Relaxed surfaces of NaReO3 (P21/m)

Miller indices refer to the conventional cell with roughly a = 5.5 Å, b = 7.4 Å, c = 5.6 Å, beta = 105.2°. A slab's termination, or an adsorbate's site, needn't be the most stable one. Unless it was free, the lattice is the bulk crystal's, which may come from another functional.

A (100) slab (8 Na, 24 O and 8 Re atoms), relaxed in r2SCAN:
40
Lattice="5.6132 0 0 0 7.3578 0 0 0 25.4299" pbc="T T F"
Na 3.647 5.518 7.752
Na 4.926 1.839 7.932
O 2.122 3.993 8.548
O 2.122 7.044 8.548
O 4.892 3.913 8.786
O 4.892 7.124 8.786
O 0.811 1.839 9.665
O 3.383 1.839 9.683
Re 0.847 3.685 10.024
Re 0.847 7.352 10.024
Re 3.347 0.012 10.06
Re 3.347 3.666 10.06
O 0.79 5.518 10.443
O 3.406 5.518 10.465
O 4.905 0.275 11.265
O 4.905 3.404 11.265
O 2.088 0.328 11.545
O 2.088 3.351 11.545
Na 4.887 5.518 12.559
Na 0.609 1.839 12.67
Na 2.1 5.518 12.76
Na 3.434 1.839 12.87
O 0.621 4.007 13.885
O 0.621 7.03 13.885
O 3.416 3.954 14.165
O 3.416 7.083 14.165
O 1.918 1.839 14.987
O 4.916 1.839 14.965
Re 1.862 0.006 15.406
Re 1.862 3.673 15.406
Re 4.975 3.691 15.37
Re 4.975 7.345 15.37
O 4.938 5.518 15.747
O 1.897 5.518 15.765
O 3.43 0.234 16.643
O 3.43 3.445 16.643
O 0.586 0.314 16.882
O 0.586 3.365 16.882
Na 3.395 5.518 17.498
Na 4.674 1.839 17.678

A (100) slab (8 Na, 24 O and 8 Re atoms), relaxed in r2SCAN:
40
Lattice="5.6132 0 0 0 7.3578 0 0 0 25.7181" pbc="T T F"
Na 0.637 5.518 7.939
Na 3.542 5.518 7.937
O 2.088 4.011 8.689
O 2.088 7.026 8.689
O 4.896 3.986 8.961
O 4.896 7.051 8.961
O 0.79 1.839 9.844
O 3.387 1.839 9.832
Re 0.828 0.026 10.196
Re 3.348 0.029 10.193
Re 3.348 3.65 10.193
Re 0.828 3.653 10.196
O 0.794 5.518 10.63
O 3.383 5.518 10.63
O 4.89 0.289 11.424
O 4.89 3.39 11.424
O 2.098 0.342 11.692
O 2.098 3.337 11.692
Na 4.861 5.518 12.7
Na 2.079 5.518 12.849
Na 0.629 1.839 12.869
Na 3.461 1.839 13.018
O 0.61 4.021 14.026
O 0.61 7.016 14.026
O 3.432 3.968 14.295
O 3.432 7.068 14.295
O 1.914 1.839 15.089
O 4.939 1.839 15.088
Re 1.88 3.705 15.522
Re 4.973 3.708 15.525
Re 1.88 7.332 15.522
Re 4.973 7.329 15.525
O 1.918 5.518 15.874
O 4.934 5.518 15.887
O 3.425 0.307 16.757
O 3.425 3.372 16.757
O 0.62 0.332 17.029
O 0.62 3.347 17.029
Na 2.072 1.839 17.78
Na 4.78 1.839 17.781
